Relaxed structures from a DFT study of these cases:
- an O vacancy with added 2 H near the interface of nitrided SiO2 on the polar faces of 4H-SiC
- an O vacancy near the interface of nitrided SiO2 on the polar faces of 4H-SiC

They can include metastable forms and reference structures, such as a clean host or a free molecule. Learned potentials proposed many of the starting structures, and made any amorphous part.

A periodic cell (C83H5N13O61Si122), relaxed in HSE06:
284
Lattice="11.0972 0 0 -0.4268 11.089 0 -0.4669 -0.38 26.8402" pbc="T T T"
C 7.991 0.7 0.561
C 2.034 2.06 0.73
C 3.29 7.292 0.705
C 0.207 7.943 0.694
C 10.133 2.937 0.82
C 6.338 6.517 0.764
N 5.009 1.376 0.949
C 1.217 5.058 0.885
N 8.375 8.786 0.91
N 5.408 9.566 0.892
N 10.547 10.969 0.919
N 7.098 3.607 0.993
N 4.197 4.284 0.996
N 9.25 5.822 1.03
N 2.452 10.248 0.963
Si 9.733 1.132 1.328
Si 5.028 7.854 1.305
Si 1.994 8.549 1.349
Si 10.048 9.286 1.314
Si 7.106 10.007 1.276
Si 1.58 0.323 1.377
Si 6.684 1.901 1.37
Si 3.763 2.588 1.385
Si 0.769 3.331 1.444
Si 2.948 5.516 1.443
Si 8.048 7.075 1.421
Si 4.141 10.757 1.385
Si 8.778 4.135 1.452
Si 5.845 4.777 1.455
Si -0.159 6.248 1.485
C 9.685 1.132 3.229
C 4.994 7.773 3.215
C 1.992 8.496 3.243
C 10.127 9.238 3.223
C 7.13 10.029 3.2
C 1.579 0.379 3.264
C 6.712 1.855 3.258
C 3.714 2.591 3.276
C 0.748 3.333 3.308
C 8.833 4.087 3.316
C 5.857 4.828 3.318
C 2.884 5.565 3.309
C -0.119 6.287 3.333
C 7.979 7.056 3.293
C 4.143 10.733 3.268
Si 6.277 0.14 3.892
Si 3.287 0.869 3.905
Si 0.301 1.604 3.897
Si 8.408 2.352 3.902
Si 5.428 3.089 3.911
Si 2.455 3.829 3.925
Si 10.549 4.56 3.934
Si 7.558 5.328 3.934
Si 4.584 6.063 3.918
Si 1.592 6.787 3.92
Si 9.69 7.538 3.917
Si 6.699 8.298 3.872
Si 3.71 9.005 3.877
Si 0.723 9.738 3.885
Si 8.839 10.486 3.857
C 6.275 0.138 5.79
C 3.289 0.873 5.796
C 0.299 1.607 5.786
C 8.412 2.35 5.792
C 5.433 3.093 5.797
C 2.448 3.834 5.806
C 10.549 4.569 5.811
C 7.557 5.325 5.811
C 4.58 6.063 5.802
C 1.588 6.791 5.806
C 9.687 7.538 5.8
C 6.694 8.284 5.778
C 3.71 9.004 5.781
C 0.727 9.736 5.78
C 8.836 10.479 5.761
Si 1.58 0.37 6.403
Si 9.689 1.109 6.399
Si 6.707 1.859 6.421
Si 3.728 2.6 6.416
Si 0.736 3.335 6.413
Si 8.833 4.083 6.411
Si 5.852 4.823 6.426
Si 2.876 5.563 6.419
Si -0.128 6.305 6.413
Si 7.978 7.051 6.421
Si 4.994 7.784 6.421
Si 2.007 8.513 6.426
Si 10.117 9.259 6.415
Si 7.128 9.999 6.411
Si 4.14 10.729 6.417
C 1.581 0.366 8.282
C 9.688 1.104 8.276
C 6.705 1.863 8.309
C 3.733 2.605 8.293
C 0.735 3.337 8.294
C 8.826 4.089 8.281
C 5.847 4.822 8.312
C 2.877 5.563 8.296
C -0.133 6.311 8.286
C 7.979 7.047 8.311
C 4.99 7.778 8.311
C 2.004 8.513 8.321
C 10.118 9.264 8.308
C 7.125 9.997 8.303
C 4.137 10.729 8.313
Si -0.119 -0.102 8.939
Si 7.985 0.632 8.937
Si 4.996 1.368 8.941
Si 2.034 2.08 8.888
Si 10.091 2.837 8.866
Si 7.129 3.593 8.937
Si 4.143 4.329 8.949
Si 1.162 5.098 8.889
Si 9.268 5.807 8.927
Si 6.27 6.548 8.942
Si 8.411 8.774 8.937
Si 5.418 9.496 8.945
Si 3.285 7.281 8.955
Si 0.29 8.024 8.95
Si 2.426 10.237 8.954
C 2.045 2.07 10.748
C 10.082 2.836 10.713
C 1.162 5.11 10.749
C -0.114 -0.09 10.845
C 7.986 0.637 10.834
C 4.991 1.369 10.835
C 7.136 3.597 10.829
C 9.272 5.805 10.822
C 6.273 6.546 10.835
C 8.412 8.783 10.828
C 5.409 9.485 10.842
C 4.145 4.332 10.855
C 3.274 7.272 10.858
C 0.275 8.022 10.857
C 2.417 10.232 10.861
Si 0.729 3.336 11.14
Si 9.703 1.151 11.45
Si 6.698 1.874 11.446
Si 8.865 4.07 11.427
Si 7.991 7.048 11.423
Si 7.116 10.001 11.445
Si 1.587 0.399 11.504
Si 3.703 2.605 11.462
Si 5.864 4.823 11.475
Si 2.841 5.543 11.488
Si -0.124 6.28 11.483
Si 4.98 7.751 11.485
Si 1.98 8.498 11.483
Si 10.114 9.285 11.474
Si 4.133 10.728 11.454
C 0.73 3.328 12.864
C 6.677 1.88 13.321
C 8.904 4.061 13.325
C 8.001 7.058 13.285
C 7.104 10.006 13.328
C 4.129 10.714 13.336
C 9.72 1.177 13.36
C 3.686 2.622 13.371
C 5.907 4.83 13.388
C 2.819 5.505 13.425
C -0.131 6.258 13.436
C 4.959 7.717 13.404
C 1.961 8.488 13.367
C 10.106 9.321 13.38
C 1.59 0.423 13.492
Si 6.252 0.155 13.929
Si 0.355 1.844 13.895
Si 2.204 3.74 13.88
Si -0.381 4.387 13.88
Si 7.67 5.332 13.908
Si 9.675 7.59 13.948
Si 6.694 8.252 13.933
Si 3.678 8.987 13.919
Si 8.789 10.562 13.946
Si 3.337 0.896 14.002
Si 8.396 2.374 13.951
Si 5.424 3.126 13.989
Si 4.549 5.954 14.048
Si 1.562 6.738 14.079
Si 0.712 9.749 14.062
C 0.723 3.308 15.177
H 8.391 2.409 15.431
H 6.709 8.228 15.411
O 7.971 5.45 15.523
O 3.48 8.943 15.543
O 3.654 0.999 15.62
O 8.537 10.718 15.569
N 6.253 0.319 15.667
O 4.551 5.646 15.685
N 9.504 7.783 15.663
N 5.427 3.087 15.751
N 0.731 9.435 15.809
N 1.628 6.805 15.86
Si 5.089 1.45 16.286
H 0.71 3.283 16.265
Si 2.126 8.448 16.284
Si 8.99 6.327 16.422
Si 7.193 10.808 16.516
Si 5.036 4.479 16.727
O 10.36 5.455 16.701
Si -0.621 8.785 16.69
H 6.973 9.473 17.066
Si 0.608 6.27 17.176
O 7.804 0.77 17.739
O 6.128 5.186 17.706
O 8.219 6.778 17.739
O 0.027 7.697 17.717
O 3.95 3.908 17.829
O 2.58 8.456 17.813
O 9.769 9.704 17.824
O 4.917 1.493 17.901
Si 6.886 6.347 18.529
O 1.155 5.669 18.603
Si 4.019 2.567 18.748
O 5.981 7.674 18.741
O 0.31 0.652 18.807
O 2.533 1.984 18.962
Si 10.024 10.492 19.211
Si 7.614 0.39 19.298
Si 2.47 8.858 19.358
O 6.032 10.335 19.443
O 2.094 10.427 19.407
Si 1.736 0.744 19.572
O 9.024 -0.199 19.781
Si 5.537 8.82 19.798
O 7.459 5.788 19.923
Si 0.685 6.382 20.024
O 3.943 8.75 19.994
O 7.43 1.766 20.115
O 10.148 6.216 20.125
O 1.426 7.843 20.081
O 4.638 2.775 20.218
O -0.374 9.834 20.555
Si 8.815 5.52 20.761
O 8.944 3.896 20.892
O 1.406 0.888 21.164
O 6.191 8.411 21.209
Si 7.923 2.716 21.341
O 1.194 5.671 21.393
Si 5.136 2.611 21.742
Si 0.206 10.697 21.826
O 6.549 3.39 21.893
O 5.459 1.08 22.179
O 8.565 6.152 22.217
O 7.618 10.394 22.154
O 8.63 1.822 22.493
Si 6.615 9.197 22.538
O 3.993 3.117 22.749
O 10.522 0.059 22.773
O 1.262 9.938 22.794
Si 8.964 0.32 22.998
Si 1.295 5.779 22.997
O 5.342 9.828 23.294
O 1.845 4.368 23.523
Si 7.737 6.608 23.505
O 2.336 6.92 23.46
O 7.353 8.162 23.487
Si 5.294 0.25 23.558
O 6.406 5.707 23.685
O -0.091 6.105 23.751
O 3.731 0.225 23.874
Si 3.192 3.662 24.03
Si 2.039 10.369 24.155
O 8.604 0.011 24.562
O 4.583 7.318 24.679
O 6.139 0.886 24.805
O 4.201 4.683 24.772
Si 5.293 5.867 24.834
O 8.648 6.517 24.814
Si 2.99 7.529 24.795
O 2.564 9.062 24.919
O 1.521 0.143 25.132
O 2.65 2.546 25.068
Si 10.135 6.041 25.112
O -0.043 2.163 25.231
O 8.287 2.36 25.366
Si 7.606 0.866 25.525
O 9.991 4.465 25.491
Si 1.435 1.66 25.692
Si 9.745 2.908 25.844
O 2.547 6.725 26.14
O -0.292 7.137 26.141
O 6.101 5.878 26.224
H 0.79 4.683 26.637
